Relaxed structures: Pm-3m SrTl(110) on Fddd Sc2Te3(001)

2 cells of SrTl(110) on 1 of Sc2Te3(001), with [1-1-1] along [110]; the film is strained by +2.5% and +2.4% in the plane and −1.1% along its normal. The learned potential PET-MAD placed the film on the substrate, for up to three pairs of terminations. DFT then relaxed up to 6 Å on each side of the interface, with the rest of the substrate held and the rest of the film rigid, and the same atoms of each slab alone.

The interface (16 Sc, 10 Sr, 24 Te and 10 Tl atoms), relaxed in r2SCAN+rVV10:
60
Lattice="7.1562 0 0 2.3884 6.7459 0 0 0 50.4" pbc="T T F"
Te 2.53 1.778 6.843
Te 7.02 4.969 6.838
Sc 4.773 3.379 7.388
Sc 3.577 0.004 8.886
Sc 8.35 3.374 8.886
Te 6.024 1.582 9.093
Te 3.517 5.167 9.094
Te 2.397 1.708 11.009
Te 7.152 5.039 11.01
Sc 4.773 3.376 11.08
Te 5.963 1.687 13.087
Sc 1.194 3.373 13.116
Te 3.581 5.059 13.087
Te 2.404 1.661 15.145
Sc 4.772 3.373 15.135
Te 7.141 5.085 15.145
Sc 0 0 15.154
Te 5.965 1.685 17.202
Sc 1.194 3.373 17.174
Te 3.58 5.061 17.202
Sc 0 0 19.297
Te 2.386 1.688 19.269
Te 7.159 5.058 19.269
Sc 3.578 0 21.335
Te 5.947 1.712 21.326
Sc 1.194 3.373 21.316
Te 3.598 5.034 21.326
Sc 0 0 23.355
Te 2.387 1.686 23.383
Te 7.158 5.06 23.383
Te 5.957 1.696 25.42
Te 3.585 5.049 25.419
Sc 5.967 6.743 25.42
Sc 7.155 0.001 27.428
Sc 4.768 3.37 27.438
Te 2.365 1.72 27.526
Te 7.196 4.993 27.49
Sc 5.989 6.711 29.39
Te 5.952 1.692 29.509
Te 3.582 5.064 29.507
Sr 0.095 0.088 32.032
Sr 4.582 3.264 32.044
Tl 8.147 3.583 32.276
Tl 6.05 6.569 32.421
Tl 5.868 1.592 34.861
Tl 3.538 5.061 34.868
Sr 2.323 1.66 35.037
Sr 7.091 4.991 35.139
Sr 4.713 3.331 37.841
Tl 8.291 3.331 37.841
Tl 5.907 6.704 37.841
Sr 9.486 6.704 37.841
Sr 2.323 1.64 40.619
Sr 7.095 5.013 40.619
Tl 5.902 1.637 40.76
Tl 3.518 5.01 40.76
Tl 8.294 3.329 43.394
Tl 5.91 6.702 43.394
Sr 4.713 3.326 43.55
Sr 9.486 6.699 43.55

The strained slab of Pm-3m SrTl(110) alone (10 Sr and 10 Tl atoms), relaxed in r2SCAN+rVV10:
20
Lattice="7.1562 0 0 2.3884 6.7459 0 0 0 25.6" pbc="T T F"
Sr 4.778 3.373 7.08
Sr 9.436 6.665 7.084
Tl 3.442 0.084 7.265
Tl 1.231 3.211 7.261
Tl 5.891 1.636 9.844
Tl 3.512 5 9.845
Sr 7.091 5.01 10.021
Sr 2.315 1.632 10.066
Sr 4.707 3.323 12.806
Tl 8.285 3.323 12.806
Tl 5.901 6.696 12.806
Sr 9.479 6.696 12.806
Sr 2.316 1.632 15.585
Sr 7.088 5.005 15.585
Tl 5.895 1.629 15.726
Tl 3.511 5.002 15.726
Tl 8.287 3.321 18.359
Tl 5.903 6.694 18.359
Sr 4.707 3.319 18.515
Sr 9.479 6.692 18.515
